Relaxed structures: Pm-3n Nb3Sn(110) on Im-3m V(110)

1 cell of Nb3Sn(110) on 6 of V(110), with [001] along [1-1-1]; the film is strained by −2.5% and −2.5% in the plane and +2.5% along its normal. The learned potential PET-MAD placed the film on the substrate, for up to three pairs of terminations. DFT then relaxed up to 6 Å on each side of the interface, with the rest of the substrate held and the rest of the film rigid, and the same atoms of each slab alone.

The interface (24 Nb, 8 Sn and 36 V atoms), relaxed in r2SCAN+rVV10:
68
Lattice="-5.1596 0 0 0 -7.2968 0 0 0 40.32" pbc="T T F"
V -4.297 -6.093 6.999
V -1.717 -6.093 6.999
V -5.157 -3.66 6.999
V -2.577 -3.66 6.999
V -3.437 -1.228 6.999
V -0.857 -1.228 6.999
V -3.439 -4.874 8.964
V -0.859 -4.874 8.964
V -4.299 -2.441 8.964
V -1.719 -2.441 8.964
V -5.159 -0.009 8.964
V -2.579 -0.009 8.964
V -4.3 -6.082 11.098
V -1.721 -6.082 11.098
V -2.58 -3.65 11.098
V -0.001 -3.65 11.098
V -3.44 -1.218 11.098
V -0.861 -1.218 11.098
V -3.439 -4.864 13.137
V -0.859 -4.864 13.115
V -2.567 -7.293 13.2
V -4.312 -2.435 13.2
V -1.736 -2.407 13.203
V -5.142 -0.024 13.202
V -4.263 -6.111 15.223
V -1.691 -6.144 15.212
V -2.613 -3.614 15.223
V -0.026 -3.581 15.212
V -0.858 -1.214 15.318
V -3.438 -1.214 15.372
V -0.856 -4.862 17.049
V -3.436 -4.862 17.148
V -1.897 -2.232 17.358
V -4.977 -0.195 17.358
V -2.371 -7.059 17.745
V -4.503 -2.667 17.747
Nb -4.792 -5.869 19.138
Nb -2.081 -3.856 19.138
Nb -3.436 -1.214 19.925
Nb -0.857 -1.214 19.904
Nb -2.171 -5.839 20.834
Nb -4.701 -3.886 20.834
Sn -4.742 -6.692 21.922
Sn -2.13 -3.033 21.922
Nb -4.72 -2.167 22.92
Nb -2.152 -0.26 22.92
Nb -3.436 -4.862 23.807
Nb -0.856 -4.862 23.818
Nb -2.146 -2.139 24.732
Nb -4.726 -0.289 24.732
Sn -2.146 -6.686 25.724
Sn -4.726 -3.038 25.724
Nb -4.726 -5.787 26.715
Nb -2.147 -3.937 26.715
Nb -3.438 -1.213 27.641
Nb -0.857 -1.214 27.641
Nb -2.147 -5.796 28.583
Nb -4.729 -3.926 28.584
Sn -4.727 -6.679 29.528
Sn -2.148 -3.043 29.529
Nb -4.729 -2.072 30.55
Nb -2.15 -0.351 30.553
Nb -3.438 -4.86 31.431
Nb -0.857 -4.861 31.431
Nb -2.148 -2.227 32.398
Nb -4.725 -0.19 32.397
Sn -2.145 -6.686 33.355
Sn -4.727 -3.03 33.351

The strained slab of Pm-3n Nb3Sn(110) alone (24 Nb and 8 Sn atoms), relaxed in r2SCAN+rVV10:
32
Lattice="-5.1596 0 0 0 -7.2968 0 0 0 28" pbc="T T F"
Nb -4.724 -5.982 6.907
Nb -2.145 -3.749 6.907
Nb -3.432 -1.216 7.817
Nb -0.852 -1.218 7.817
Nb -2.144 -5.786 8.404
Nb -4.724 -3.945 8.404
Sn -4.723 -6.652 9.666
Sn -2.144 -3.079 9.666
Nb -4.723 -2.117 10.626
Nb -2.144 -0.317 10.626
Nb -3.434 -4.865 11.549
Nb -0.854 -4.865 11.549
Nb -2.144 -2.142 12.452
Nb -4.724 -0.292 12.452
Sn -2.144 -6.689 13.444
Sn -4.724 -3.042 13.444
Nb -4.724 -5.791 14.435
Nb -2.144 -3.94 14.435
Nb -3.435 -1.217 15.361
Nb -0.854 -1.217 15.361
Nb -2.145 -5.799 16.303
Nb -4.727 -3.93 16.304
Sn -4.725 -6.683 17.248
Sn -2.146 -3.047 17.249
Nb -4.727 -2.075 18.27
Nb -2.147 -0.355 18.274
Nb -3.436 -4.864 19.152
Nb -0.855 -4.864 19.151
Nb -2.145 -2.23 20.118
Nb -4.723 -0.193 20.117
Sn -2.143 -6.69 21.075
Sn -4.725 -3.033 21.071

The interface (24 Nb, 8 Sn and 36 V atoms), relaxed in r2SCAN+rVV10:
68
Lattice="-5.1596 0 0 0 -7.2968 0 0 0 40.32" pbc="T T F"
V -4.297 -6.093 6.728
V -1.717 -6.093 6.728
V -5.157 -3.66 6.728
V -2.577 -3.66 6.728
V -3.437 -1.228 6.728
V -0.857 -1.228 6.728
V -3.439 -4.874 8.694
V -0.859 -4.874 8.694
V -4.299 -2.441 8.694
V -1.719 -2.441 8.694
V -5.159 -0.009 8.694
V -2.579 -0.009 8.694
V -4.3 -6.082 10.828
V -1.721 -6.082 10.828
V -2.58 -3.65 10.828
V -0.001 -3.65 10.828
V -3.44 -1.218 10.828
V -0.861 -1.218 10.828
V -2.587 -7.291 12.863
V -0.007 -7.284 12.856
V -3.426 -4.875 12.871
V -0.848 -4.858 12.894
V -4.287 -2.443 12.937
V -1.705 -2.436 12.972
V -4.317 -6.09 14.911
V -1.721 -6.097 14.969
V -2.549 -3.627 15.017
V -0.895 -1.296 14.988
V -3.469 -1.225 14.973
V -5.155 -3.686 15.052
V -3.29 -4.816 16.861
V -0.197 -0.23 16.91
V -2.736 -0.158 16.967
V -0.918 -4.874 17.179
V -4.323 -2.631 17.197
V -1.705 -2.443 17.651
Sn -4.249 -6.042 18.826
Nb -1.645 -6.796 19.256
Nb -4.161 -1.466 19.287
Nb -2.8 -3.92 19.949
Nb -0.334 -3.885 20
Nb -1.584 -1.413 21.108
Nb -4.139 -6.95 21.359
Sn -1.565 -5.873 22.068
Sn -4.152 -2.37 22.148
Nb -1.572 -3.152 23.149
Nb -4.152 -5.054 23.206
Nb -2.85 -0.489 24.038
Nb -0.283 -0.477 24.034
Nb -1.563 -5.07 24.979
Nb -4.143 -3.219 24.979
Sn -4.143 -5.969 25.971
Sn -1.563 -2.32 25.971
Nb -1.563 -6.867 26.962
Nb -4.143 -1.421 26.962
Nb -2.854 -4.144 27.888
Nb -0.274 -4.144 27.888
Nb -1.564 -1.424 28.832
Nb -4.144 -6.844 28.856
Sn -1.563 -5.973 29.746
Sn -4.144 -2.32 29.758
Nb -1.567 -3.28 30.806
Nb -4.144 -5.024 30.899
Nb -0.291 -0.512 31.649
Nb -2.841 -0.506 31.651
Nb -1.555 -5.122 32.534
Nb -4.145 -3.08 32.582
Sn -1.565 -2.341 33.629

The strained slab of Pm-3n Nb3Sn(110) alone (24 Nb and 8 Sn atoms), relaxed in r2SCAN+rVV10:
32
Lattice="-5.1596 0 0 0 -7.2968 0 0 0 28.8" pbc="T T F"
Sn -4.159 -5.886 6.732
Nb -1.579 -6.584 7.762
Nb -4.167 -1.413 7.835
Nb -2.873 -4.113 8.715
Nb -0.295 -4.113 8.712
Nb -1.587 -1.37 9.398
Nb -4.165 -6.872 9.532
Sn -1.585 -5.953 10.601
Sn -4.165 -2.279 10.602
Nb -4.165 -5.026 11.584
Nb -1.585 -3.179 11.58
Nb -2.872 -0.473 12.483
Nb -0.299 -0.473 12.483
Nb -1.585 -5.045 13.406
Nb -4.165 -3.195 13.407
Sn -4.166 -5.944 14.398
Sn -1.585 -2.295 14.398
Nb -1.586 -6.843 15.39
Nb -4.165 -1.396 15.389
Nb -2.877 -4.119 16.316
Nb -0.296 -4.119 16.316
Nb -4.167 -6.819 17.283
Nb -1.587 -1.399 17.26
Sn -1.586 -5.948 18.174
Sn -4.167 -2.296 18.186
Nb -1.589 -3.256 19.234
Nb -4.166 -4.999 19.326
Nb -2.864 -0.481 20.078
Nb -0.314 -0.487 20.076
Nb -1.578 -5.098 20.961
Nb -4.168 -3.055 21.009
Sn -1.588 -2.316 22.057
